Relaxed structures from a DFT study of C on Si's site near the interface of SiO2 on the polar faces of 4H-SiC

They can include metastable forms and reference structures, such as a clean host or a free molecule. Learned potentials proposed many of the starting structures, and made any amorphous part.

A periodic cell (C92H8O63Si119), relaxed in HSE06:
282
Lattice="11.0972 0 0 -0.4268 11.089 0 -0.8096 0.6209 25.9901" pbc="T T T"
C 4.058 4.636 0.514
C 3.163 7.625 0.63
C 7.965 1.049 0.745
C 4.935 1.637 0.661
C 0.969 5.302 0.734
C 6.154 6.865 0.711
C 8.273 9.034 0.712
C 10.851 0.116 0.78
C 1.888 2.384 0.775
C 10.016 3.054 0.805
C 7.033 3.893 0.789
C 9.185 6.07 0.815
C 0.182 8.292 0.816
C 5.305 9.82 0.792
C 2.318 10.564 0.773
Si 3.628 2.9 1.246
Si 2.751 5.854 1.181
Si 5.736 5.131 1.302
Si 4.873 8.088 1.338
Si 7.034 10.329 1.283
Si 1.46 0.664 1.395
Si 6.598 2.179 1.363
Si 0.608 3.581 1.4
Si 8.738 4.322 1.402
Si -0.226 6.587 1.447
Si 7.853 7.323 1.356
Si 1.894 8.821 1.353
Si 9.981 9.502 1.388
Si 4.035 11.046 1.373
Si 9.634 1.367 1.513
C 2.752 5.845 3.132
C 6.597 2.154 3.247
C 3.623 2.901 3.172
C 5.729 5.114 3.202
C 7.878 7.321 3.238
C 4.878 8.074 3.221
C 1.908 8.807 3.239
C 7.037 10.316 3.199
C 4.037 11.039 3.25
C 1.471 0.671 3.272
C 9.605 1.391 3.345
C 0.622 3.612 3.276
C 8.738 4.36 3.273
C -0.219 6.574 3.299
C 10.002 9.524 3.268
Si 2.344 4.129 3.831
Si 4.45 6.343 3.828
Si 6.594 8.574 3.837
Si 6.174 0.432 3.867
Si 3.188 1.182 3.864
Si 0.213 1.898 3.932
Si 8.301 2.636 3.9
Si 5.312 3.389 3.85
Si 10.448 4.847 3.901
Si 7.44 5.597 3.859
Si 1.5 7.074 3.858
Si 9.584 7.806 3.893
Si 3.609 9.31 3.87
Si 0.622 10.028 3.887
Si 8.729 10.753 3.906
C 5.317 3.382 5.749
C 2.348 4.129 5.741
C 7.446 5.598 5.748
C 4.458 6.345 5.73
C 6.595 8.569 5.734
C 6.174 0.42 5.757
C 3.189 1.177 5.764
C 0.205 1.901 5.804
C 8.301 2.636 5.779
C 10.447 4.853 5.778
C 1.499 7.076 5.753
C 9.59 7.81 5.773
C 3.612 9.307 5.761
C 0.629 10.032 5.779
C 8.73 10.758 5.784
Si 1.488 0.672 6.408
Si 9.582 1.399 6.394
Si 6.59 2.139 6.383
Si 3.618 2.896 6.392
Si 0.645 3.633 6.389
Si 8.732 4.365 6.38
Si 5.734 5.112 6.362
Si 2.768 5.848 6.389
Si -0.211 6.582 6.377
Si 7.869 7.33 6.36
Si 4.89 8.069 6.368
Si 1.915 8.801 6.394
Si 10.018 9.535 6.4
Si 7.02 10.281 6.394
Si 4.041 11.03 6.391
C 5.733 5.112 8.243
C 7.869 7.338 8.231
C 1.487 0.676 8.296
C 9.581 1.397 8.266
C 6.588 2.128 8.266
C 3.62 2.891 8.29
C 0.65 3.635 8.267
C 8.736 4.364 8.258
C 2.767 5.849 8.287
C -0.205 6.588 8.253
C 4.895 8.068 8.258
C 1.919 8.801 8.284
C 10.023 9.541 8.28
C 7.021 10.284 8.281
C 4.041 11.027 8.284
Si 6.998 3.859 8.842
Si 9.166 6.125 8.83
Si 7.879 0.916 8.925
Si 4.889 1.656 8.944
Si 1.917 2.408 8.93
Si 10.044 3.113 8.859
Si 4.041 4.614 8.922
Si 1.061 5.354 8.919
Si 6.171 6.834 8.878
Si 3.204 7.572 8.923
Si 0.21 8.307 8.904
Si 8.307 9.052 8.89
Si 5.315 9.787 8.912
Si 2.341 10.529 8.917
Si -0.656 11.273 8.91
C 10.053 3.103 10.722
C 6.99 3.844 10.692
C 9.162 6.138 10.682
C 7.882 0.91 10.843
C 1.914 2.419 10.834
C 4.046 4.615 10.827
C 1.062 5.354 10.829
C 6.173 6.828 10.764
C 3.221 7.578 10.834
C 0.212 8.304 10.792
C 8.313 9.052 10.772
C 5.316 9.788 10.805
C 2.338 10.532 10.803
C -0.659 11.284 10.799
C 4.887 1.654 10.871
Si 8.733 4.369 11.101
Si 1.482 0.683 11.408
Si 5.781 5.095 11.389
Si -0.253 6.573 11.396
Si 7.869 7.327 11.374
Si 1.921 8.806 11.422
Si 10.028 9.55 11.387
Si 7.023 10.25 11.431
Si 9.59 1.428 11.458
Si 6.612 2.157 11.462
Si 3.609 2.908 11.503
Si 0.609 3.631 11.464
Si 2.782 5.857 11.464
Si 4.944 8.07 11.468
Si 4.035 10.999 11.477
C 8.728 4.383 12.825
C 1.487 0.685 13.263
C 5.829 5.072 13.269
C -0.305 6.554 13.292
C 7.788 7.415 13.275
C 1.935 8.801 13.295
C 10.045 9.566 13.258
C 7 10.094 13.323
C 9.567 1.446 13.431
C 6.635 2.141 13.397
C 0.565 3.639 13.414
C 2.818 5.897 13.369
C 5.137 8.105 13.419
C 4.034 10.982 13.399
C 3.592 2.929 13.462
Si 10.191 4.815 13.85
Si 7.619 5.497 13.801
Si 9.557 7.841 13.814
C 6.701 8.534 13.832
Si 8.35 2.904 13.878
Si 4.632 6.34 13.933
Si 1.426 7.093 13.894
Si 0.652 10.048 13.88
Si 8.711 10.736 13.907
Si 6.188 0.355 13.975
Si 3.173 1.152 13.959
Si 0.223 1.872 13.991
Si 5.361 3.401 13.968
Si 2.264 4.216 14.043
Si 3.646 9.212 14.04
C 8.714 4.438 15.138
H 1.244 7.163 15.339
O 6.86 8.534 15.259
O 9.448 7.917 15.441
O 0.685 10.213 15.524
O 8.649 10.466 15.532
O 6.067 0.375 15.591
O 2.957 1.035 15.586
O 0.423 1.652 15.649
O 5.517 3.628 15.597
O 4.824 6.169 15.56
O 3.362 8.925 15.649
O 1.993 4.491 15.656
Si 8.309 8.938 15.987
Si 1.534 0.547 16.21
H 8.7 4.475 16.223
Si 5.191 4.916 16.524
H 10.385 1.743 17.093
Si 2.396 5.141 17.092
O 2.421 6.755 17.079
Si 3.077 8.241 17.106
Si 6.199 0.694 17.155
O 7.429 1.721 17.329
O 3.876 4.582 17.4
O 8.429 8.828 17.563
O 4.865 1.422 17.733
O 6.265 5.275 17.67
O 4.517 8.142 17.816
O 1.225 11.507 17.809
O 9.997 1.518 17.947
O 6.017 10.358 17.901
O 2.096 9.118 18.052
O 1.506 4.591 18.326
Si 8.584 2.125 18.381
O 8.687 3.748 18.5
O 8.881 6.446 18.695
Si 5.522 9.032 18.697
Si 8.282 7.94 18.896
Si 1.472 10.332 18.924
Si 4.537 2.191 19.125
O 6.691 8.022 19.171
O 2.982 2.597 19.26
Si 5.859 5.009 19.258
O 5.475 3.451 19.385
Si 8.664 5.038 19.48
Si 1.882 3.704 19.643
O 0.055 10.026 19.616
H 4.803 5.889 19.744
O 8.154 1.441 19.781
O 4.777 9.528 20.022
O 9.038 8.616 20.133
O 0.527 2.997 20.176
O 7.199 5.18 20.15
O 2.47 10.681 20.172
O 4.944 1.148 20.278
O 9.773 4.828 20.627
Si 4.017 10.769 20.689
Si 10.07 9.675 20.759
O 2.435 4.639 20.875
Si 8.665 1.145 21.276
Si -0.519 3.581 21.279
O 9.228 10.949 21.293
O 9.545 2.436 21.725
O 1.054 6.679 21.754
O -0.275 8.974 22.011
O 7.344 0.927 22.208
Si 1.652 5.229 22.172
O 4.494 10.698 22.235
O 0.407 4.203 22.475
Si 0.189 7.625 22.741
Si 5.617 11.531 23.071
O 9.975 6.781 23.218
O 2.525 5.486 23.512
O 5.23 1.578 23.852
O 1.143 7.939 24.019
O 8.834 4.462 24.131
O 4.119 3.703 24.244
O 9.761 2.036 24.339
O 5.068 5.999 24.323
O 3.929 8.188 24.282
O 6.673 8.25 24.303
O 6.16 10.651 24.299
O 2.629 1.587 24.386
O 2.381 10.124 24.353
O 8.708 10.384 24.359
O -0.001 11.251 24.354
Si 9.595 5.877 24.493
Si 3.674 5.176 24.616
Si 4.082 2.208 24.767
Si 5.312 7.519 24.834
Si 2.432 8.567 24.768
Si 7.311 9.678 24.849
Si 1.499 11.328 24.923
Si 9.632 11.633 24.909
Si 8.8 3.123 25.073
O -0.094 5.675 25.312
O 7.452 2.144 25.36
O 8.558 6.766 25.373
H 0.996 3.013 25.671
H 6.254 4.501 25.685
H -0.647 8.867 25.712
H 4.465 10.454 25.69

A periodic cell (C92H8O63Si119, charge -1, net moment 1 μB), relaxed in HSE06:
282
Lattice="11.0972 0 0 -0.4268 11.089 0 -0.8096 0.6209 25.9901" pbc="T T T"
C 4.057 4.62 0.508
C 4.936 1.615 0.636
C 7.952 1.045 0.739
C 0.96 5.293 0.731
C 6.147 6.856 0.719
C 3.165 7.62 0.651
C 8.261 9.03 0.709
C 10.841 0.108 0.781
C 1.876 2.374 0.767
C 10 3.047 0.801
C 7.022 3.885 0.795
C 9.175 6.063 0.814
C 0.172 8.284 0.816
C 5.298 9.808 0.787
C 2.308 10.555 0.767
Si 3.623 2.882 1.227
Si 2.744 5.842 1.174
Si 5.725 5.122 1.306
Si 4.868 8.079 1.346
Si 7.023 10.323 1.276
Si 1.448 0.655 1.389
Si 6.584 2.168 1.36
Si 0.594 3.572 1.394
Si 8.726 4.315 1.402
Si -0.236 6.578 1.445
Si 7.844 7.319 1.356
Si 1.885 8.813 1.353
Si 9.969 9.495 1.385
Si 4.026 11.035 1.363
Si 9.622 1.361 1.506
C 2.732 5.834 3.128
C 6.575 2.145 3.244
C 3.604 2.888 3.16
C 5.708 5.105 3.203
C 7.859 7.314 3.239
C 4.86 8.067 3.226
C 1.885 8.8 3.239
C 7.016 10.308 3.195
C 4.017 11.03 3.243
C 1.449 0.662 3.268
C 9.582 1.383 3.34
C 0.6 3.601 3.271
C 8.717 4.352 3.273
C -0.24 6.565 3.297
C 9.98 9.515 3.266
Si 5.288 3.379 3.846
Si 2.322 4.117 3.824
Si 4.426 6.334 3.827
Si 6.573 8.567 3.838
Si 6.15 0.423 3.864
Si 3.165 1.172 3.859
Si 0.19 1.889 3.929
Si 8.278 2.627 3.897
Si 10.426 4.838 3.9
Si 7.417 5.589 3.859
Si 1.478 7.065 3.856
Si 9.563 7.798 3.894
Si 3.586 9.302 3.868
Si 0.598 10.021 3.886
Si 8.706 10.745 3.904
C 5.283 3.372 5.743
C 2.314 4.118 5.735
C 7.414 5.589 5.747
C 4.423 6.336 5.727
C 1.465 7.068 5.75
C 6.563 8.56 5.733
C 6.141 0.41 5.752
C 3.154 1.168 5.759
C 0.172 1.893 5.802
C 8.269 2.626 5.775
C 10.416 4.845 5.777
C 9.559 7.802 5.773
C 3.577 9.299 5.758
C 0.593 10.026 5.777
C 8.697 10.75 5.782
Si 1.452 0.664 6.41
Si 9.55 1.39 6.395
Si 6.556 2.13 6.379
Si 3.582 2.886 6.39
Si 0.61 3.625 6.392
Si 8.699 4.356 6.379
Si 5.698 5.103 6.357
Si 2.731 5.837 6.386
Si -0.244 6.574 6.38
Si 7.837 7.323 6.36
Si 4.854 8.061 6.365
Si 1.877 8.794 6.393
Si 9.983 9.527 6.403
Si 6.987 10.272 6.394
Si 4.006 11.022 6.389
C 5.687 5.103 8.233
C 7.827 7.33 8.228
C 1.441 0.668 8.298
C 9.541 1.387 8.265
C 6.545 2.119 8.258
C 3.574 2.881 8.284
C 0.605 3.627 8.271
C 8.696 4.355 8.254
C 2.717 5.836 8.28
C -0.249 6.581 8.254
C 4.847 8.06 8.251
C 1.867 8.795 8.279
C 9.978 9.533 8.282
C 6.979 10.275 8.277
C 3.996 11.019 8.278
Si 6.955 3.852 8.833
Si 9.123 6.115 8.833
Si 7.837 0.909 8.922
Si 4.843 1.648 8.938
Si 1.869 2.399 8.936
Si 10 3.101 8.868
Si 3.991 4.605 8.918
Si 1.01 5.347 8.932
Si 6.125 6.824 8.868
Si 3.148 7.562 8.911
Si 0.159 8.3 8.915
Si 8.262 9.044 8.897
Si 5.27 9.781 8.907
Si 2.294 10.52 8.919
Si -0.703 11.262 8.922
C 9.999 3.088 10.731
C 6.939 3.839 10.676
C 9.108 6.128 10.679
C 6.115 6.819 10.744
C 7.832 0.905 10.829
C 1.858 2.41 10.837
C 3.985 4.608 10.818
C 0.995 5.35 10.847
C 3.144 7.564 10.805
C 0.147 8.298 10.805
C 8.257 9.045 10.779
C 5.262 9.781 10.794
C 2.284 10.523 10.802
C -0.716 11.268 10.813
C 4.834 1.648 10.857
Si 8.68 4.36 11.103
Si 1.426 0.672 11.416
Si 6.563 2.152 11.444
Si 5.724 5.086 11.369
Si -0.325 6.574 11.433
Si 7.808 7.315 11.37
Si 4.865 8.054 11.42
Si 1.858 8.796 11.423
Si 9.963 9.537 11.423
Si 6.969 10.248 11.433
Si 9.532 1.411 11.482
Si 3.555 2.899 11.501
Si 0.551 3.623 11.483
Si 2.719 5.851 11.467
Si 3.984 10.993 11.471
C 8.669 4.38 12.825
C 5.765 5.061 13.234
C 1.429 0.671 13.267
C -0.408 6.572 13.341
C 7.676 7.423 13.27
C 5.047 8.09 13.334
C 1.87 8.791 13.291
C 9.968 9.551 13.301
C 6.919 10.065 13.331
C 6.583 2.138 13.354
C 0.504 3.631 13.436
C 2.751 5.893 13.371
C 3.983 10.975 13.386
C 9.497 1.419 13.461
C 3.537 2.917 13.452
C 6.551 8.519 13.453
Si 7.542 5.492 13.792
Si 8.286 2.896 13.879
Si 5.311 3.392 13.94
Si 10.118 4.814 13.869
Si 4.58 6.333 13.911
Si 1.352 7.092 13.917
Si 9.411 7.859 13.904
Si 0.59 10.034 13.895
Si 6.134 0.365 13.966
Si 3.122 1.138 13.954
Si 0.166 1.852 14.013
Si 3.593 9.203 14.01
Si 8.628 10.69 13.989
Si 2.215 4.207 14.054
C 8.631 4.43 15.137
H 1.208 7.166 15.368
O 4.851 6.164 15.524
O 9.207 7.929 15.51
O 0.653 10.194 15.533
O 6.056 0.527 15.565
O 2.935 1.012 15.579
O 5.51 3.627 15.553
O 3.363 8.921 15.608
O 8.601 10.466 15.609
O 0.413 1.627 15.661
O 1.999 4.478 15.67
Si 1.527 0.515 16.23
H 8.604 4.467 16.221
Si 8.398 9.038 16.417
Si 5.228 4.914 16.498
O 6.873 8.688 16.702
Si 6.278 0.909 17.116
H 10.424 1.719 17.059
Si 2.448 5.143 17.094
O 2.511 6.749 17.051
Si 3.196 8.234 17.098
O 7.507 1.96 17.262
O 3.926 4.576 17.386
O 6.336 5.233 17.619
O 4.944 1.661 17.677
O 4.657 8.167 17.71
O 9.201 9.002 17.83
O 1.267 11.466 17.819
O 10.047 1.512 17.923
O 6.186 10.674 17.915
O 2.152 9.074 18.009
Si 5.959 9.049 18.233
O 1.573 4.594 18.338
Si 8.673 2.204 18.355
O 8.876 3.813 18.495
O 9.149 6.484 18.719
Si 1.616 10.293 18.925
Si 8.645 8.013 18.994
O 7.053 8.155 19.117
Si 4.637 2.263 19.15
Si 5.964 5.085 19.231
O 3.064 2.611 19.327
O 5.5 3.565 19.499
Si 8.816 5.098 19.476
Si 1.954 3.717 19.661
H 4.958 6.047 19.668
O 5.11 9.521 19.694
O 8.237 1.525 19.761
O 0.256 10.038 19.756
O 7.328 5.254 20.082
O 2.73 10.62 20.053
O 5.122 1.141 20.188
O 0.599 3.009 20.194
O 9.313 8.487 20.38
Si 4.33 10.663 20.443
O 9.847 4.841 20.69
O 2.476 4.687 20.882
Si -0.856 9.697 20.867
Si 8.743 1.16 21.243
Si -0.447 3.581 21.299
O 9.307 10.963 21.262
O 9.633 2.426 21.746
O 1.077 6.704 21.799
O 4.719 10.577 22.043
O 7.436 0.95 22.202
Si 1.688 5.25 22.181
O -0.123 9.086 22.191
O 0.472 4.2 22.506
Si 0.227 7.646 22.8
Si 5.674 11.489 22.971
O 9.987 6.812 23.237
O 2.571 5.477 23.52
O 5.182 1.489 23.738
O 8.822 4.467 24.126
O 1.164 7.864 24.111
O 4.185 3.681 24.248
O 5.094 5.99 24.337
O 3.94 8.187 24.301
O 6.676 8.245 24.315
O 6.184 10.664 24.267
O 2.629 1.582 24.381
O 9.731 2.031 24.351
O 2.366 10.105 24.351
O 8.723 10.365 24.368
O -0.005 11.273 24.354
Si 9.59 5.88 24.485
Si 3.709 5.15 24.616
Si 4.109 2.166 24.716
Si 5.32 7.513 24.842
Si 2.446 8.556 24.794
Si 7.31 9.68 24.838
Si 1.496 11.323 24.912
Si 9.624 11.63 24.908
Si 8.773 3.127 25.065
O -0.11 5.645 25.316
O 7.408 2.164 25.354
O 8.553 6.761 25.375
H 0.978 3.001 25.664
H 6.242 4.494 25.692
H -0.66 8.86 25.712
H 4.463 10.438 25.683

A periodic cell (C92H8O63Si119, charge -1, net moment 1 μB), relaxed in HSE06:
282
Lattice="11.0972 0 0 -0.4268 11.089 0 -0.8096 0.6209 25.9901" pbc="T T T"
C 4.057 4.621 0.507
C 4.936 1.615 0.635
C 3.165 7.62 0.649
C 7.952 1.046 0.738
C 0.96 5.293 0.73
C 6.146 6.856 0.718
C 8.261 9.03 0.708
C 10.84 0.109 0.78
C 1.875 2.374 0.766
C 9.999 3.048 0.8
C 7.021 3.885 0.794
C 9.174 6.063 0.813
C 0.171 8.285 0.815
C 5.297 9.808 0.785
C 2.308 10.555 0.766
Si 3.623 2.883 1.225
Si 2.744 5.842 1.173
Si 5.725 5.123 1.304
Si 4.868 8.08 1.344
Si 7.023 10.324 1.275
Si 1.448 0.655 1.388
Si 6.584 2.169 1.359
Si 0.594 3.572 1.393
Si 8.725 4.315 1.401
Si -0.237 6.578 1.444
Si 7.843 7.319 1.355
Si 1.885 8.813 1.351
Si 9.968 9.496 1.384
Si 4.026 11.036 1.362
Si 9.621 1.361 1.505
C 2.732 5.835 3.127
C 6.574 2.146 3.243
C 3.603 2.889 3.159
C 5.708 5.105 3.202
C 7.858 7.314 3.237
C 4.86 8.068 3.224
C 1.885 8.8 3.238
C 7.016 10.309 3.194
C 4.016 11.03 3.241
C 1.449 0.663 3.267
C 9.582 1.383 3.339
C 0.599 3.602 3.27
C 8.717 4.352 3.271
C -0.24 6.565 3.296
C 9.98 9.516 3.265
Si 5.287 3.379 3.845
Si 2.322 4.117 3.822
Si 4.426 6.335 3.825
Si 6.573 8.567 3.837
Si 6.15 0.423 3.863
Si 3.165 1.173 3.857
Si 0.19 1.89 3.928
Si 8.277 2.628 3.896
Si 10.426 4.838 3.899
Si 7.417 5.59 3.858
Si 1.477 7.066 3.854
Si 9.562 7.799 3.892
Si 3.585 9.302 3.866
Si 0.598 10.021 3.884
Si 8.705 10.746 3.903
C 5.282 3.372 5.742
C 2.314 4.119 5.734
C 7.413 5.59 5.746
C 4.422 6.336 5.725
C 1.465 7.068 5.748
C 6.562 8.561 5.731
C 6.141 0.411 5.751
C 3.154 1.168 5.757
C 0.172 1.894 5.801
C 8.269 2.627 5.774
C 10.416 4.845 5.775
C 9.559 7.803 5.771
C 3.577 9.3 5.756
C 0.593 10.026 5.775
C 8.697 10.751 5.78
Si 1.451 0.664 6.409
Si 9.549 1.391 6.393
Si 6.556 2.13 6.378
Si 3.582 2.887 6.388
Si 0.61 3.625 6.391
Si 8.699 4.357 6.378
Si 5.697 5.103 6.356
Si 2.73 5.837 6.384
Si -0.245 6.575 6.378
Si 7.836 7.323 6.359
Si 4.853 8.062 6.364
Si 1.877 8.794 6.391
Si 9.983 9.528 6.402
Si 6.986 10.273 6.393
Si 4.005 11.022 6.387
C 5.686 5.103 8.232
C 7.826 7.331 8.227
C 4.847 8.06 8.249
C 1.44 0.668 8.296
C 9.54 1.388 8.264
C 6.545 2.119 8.256
C 3.573 2.882 8.283
C 0.605 3.628 8.269
C 8.696 4.355 8.252
C 2.716 5.837 8.278
C -0.249 6.582 8.253
C 1.867 8.795 8.277
C 9.977 9.534 8.281
C 6.979 10.276 8.276
C 3.995 11.019 8.276
Si 6.954 3.852 8.832
Si 9.123 6.116 8.831
Si 7.836 0.909 8.921
Si 4.843 1.649 8.937
Si 1.869 2.4 8.934
Si 9.999 3.102 8.867
Si 3.991 4.606 8.916
Si 1.009 5.348 8.931
Si 6.125 6.825 8.867
Si 3.147 7.562 8.91
Si 0.158 8.3 8.914
Si 8.262 9.045 8.896
Si 5.27 9.782 8.905
Si 2.294 10.521 8.917
Si -0.704 11.262 8.921
C 9.999 3.089 10.73
C 6.939 3.839 10.675
C 9.108 6.128 10.677
C 6.115 6.819 10.743
C 7.832 0.906 10.828
C 1.857 2.411 10.836
C 3.985 4.608 10.816
C 0.995 5.35 10.845
C 3.144 7.565 10.803
C 0.147 8.298 10.803
C 8.257 9.045 10.778
C 5.262 9.781 10.793
C 2.284 10.523 10.8
C -0.716 11.269 10.812
C 4.834 1.648 10.856
Si 8.68 4.361 11.101
Si 1.426 0.672 11.415
Si 6.562 2.152 11.443
Si 5.724 5.087 11.367
Si -0.326 6.574 11.431
Si 7.808 7.316 11.369
Si 4.864 8.054 11.419
Si 1.858 8.796 11.421
Si 9.963 9.538 11.422
Si 6.968 10.249 11.431
Si 9.531 1.412 11.48
Si 3.555 2.899 11.499
Si 0.55 3.623 11.481
Si 2.719 5.852 11.465
Si 3.984 10.994 11.469
C 8.668 4.381 12.823
C 5.764 5.061 13.232
C 1.428 0.672 13.266
C -0.408 6.572 13.34
C 7.676 7.423 13.268
C 5.046 8.091 13.333
C 1.869 8.791 13.289
C 9.967 9.552 13.3
C 6.919 10.065 13.33
C 6.582 2.139 13.353
C 0.503 3.631 13.435
C 2.751 5.893 13.369
C 3.983 10.976 13.384
C 9.497 1.419 13.459
C 3.536 2.918 13.451
C 6.55 8.52 13.452
Si 7.541 5.492 13.791
Si 8.286 2.896 13.878
Si 5.311 3.392 13.939
Si 10.118 4.815 13.868
Si 4.58 6.333 13.909
Si 1.352 7.092 13.915
Si 9.411 7.859 13.902
Si 0.589 10.035 13.893
Si 6.134 0.366 13.964
Si 3.122 1.139 13.953
Si 0.165 1.853 14.011
Si 3.593 9.203 14.009
Si 8.627 10.69 13.987
Si 2.215 4.208 14.052
C 8.63 4.431 15.135
H 1.209 7.164 15.366
O 4.85 6.164 15.523
O 9.206 7.929 15.508
O 0.653 10.195 15.531
O 6.056 0.528 15.564
O 2.935 1.013 15.577
O 5.51 3.627 15.552
O 3.362 8.92 15.607
O 8.601 10.466 15.608
O 0.413 1.627 15.66
O 1.999 4.479 15.669
Si 1.527 0.516 16.229
H 8.605 4.467 16.219
Si 8.398 9.038 16.416
Si 5.228 4.914 16.497
O 6.873 8.688 16.701
Si 6.278 0.91 17.116
H 10.424 1.719 17.058
Si 2.447 5.143 17.093
O 2.51 6.749 17.051
Si 3.196 8.234 17.097
O 7.508 1.96 17.261
O 3.925 4.576 17.385
O 6.335 5.233 17.617
O 4.945 1.662 17.676
O 4.657 8.167 17.709
O 9.2 9.002 17.828
O 1.267 11.467 17.818
O 10.047 1.513 17.922
O 6.185 10.675 17.914
O 2.152 9.074 18.008
Si 5.959 9.049 18.233
O 1.572 4.593 18.337
Si 8.673 2.204 18.354
O 8.876 3.813 18.495
O 9.149 6.484 18.719
Si 1.616 10.294 18.924
Si 8.645 8.014 18.993
Si 4.636 2.263 19.15
O 7.053 8.156 19.116
Si 5.963 5.085 19.23
O 3.063 2.611 19.327
O 5.499 3.565 19.499
Si 8.816 5.098 19.475
Si 1.953 3.717 19.66
H 4.958 6.048 19.666
O 5.109 9.521 19.694
O 8.238 1.524 19.76
O 0.256 10.039 19.755
O 7.327 5.254 20.081
O 2.73 10.621 20.052
O 5.122 1.141 20.187
O 0.599 3.009 20.194
O 9.313 8.488 20.379
Si 4.33 10.663 20.442
O 9.847 4.842 20.69
O 2.475 4.687 20.881
Si -0.855 9.698 20.867
Si 8.743 1.16 21.243
Si -0.448 3.581 21.298
O 9.308 10.964 21.262
O 9.633 2.427 21.745
O 1.077 6.705 21.798
O 4.718 10.576 22.042
O 7.436 0.95 22.201
Si 1.687 5.25 22.18
O -0.123 9.086 22.19
O 0.471 4.201 22.506
Si 0.227 7.646 22.799
Si 5.674 11.489 22.97
O 9.987 6.812 23.236
O 2.571 5.477 23.519
O 5.181 1.489 23.737
O 8.822 4.467 24.125
O 1.164 7.864 24.11
O 4.185 3.681 24.247
O 5.094 5.991 24.336
O 3.94 8.188 24.299
O 6.676 8.246 24.313
O 6.184 10.664 24.267
O 2.628 1.583 24.379
O 9.731 2.031 24.35
O 2.366 10.106 24.35
O 8.722 10.366 24.367
O -0.006 11.274 24.353
Si 9.59 5.881 24.484
Si 3.709 5.15 24.614
Si 4.109 2.166 24.715
Si 5.319 7.514 24.84
Si 2.446 8.557 24.793
Si 7.31 9.681 24.837
Si 1.496 11.324 24.911
Si 9.624 11.631 24.906
Si 8.772 3.127 25.064
O -0.111 5.645 25.315
O 7.408 2.165 25.353
O 8.553 6.761 25.374
H 0.977 3.001 25.663
H 6.241 4.495 25.69
H -0.66 8.86 25.711
H 4.463 10.439 25.682
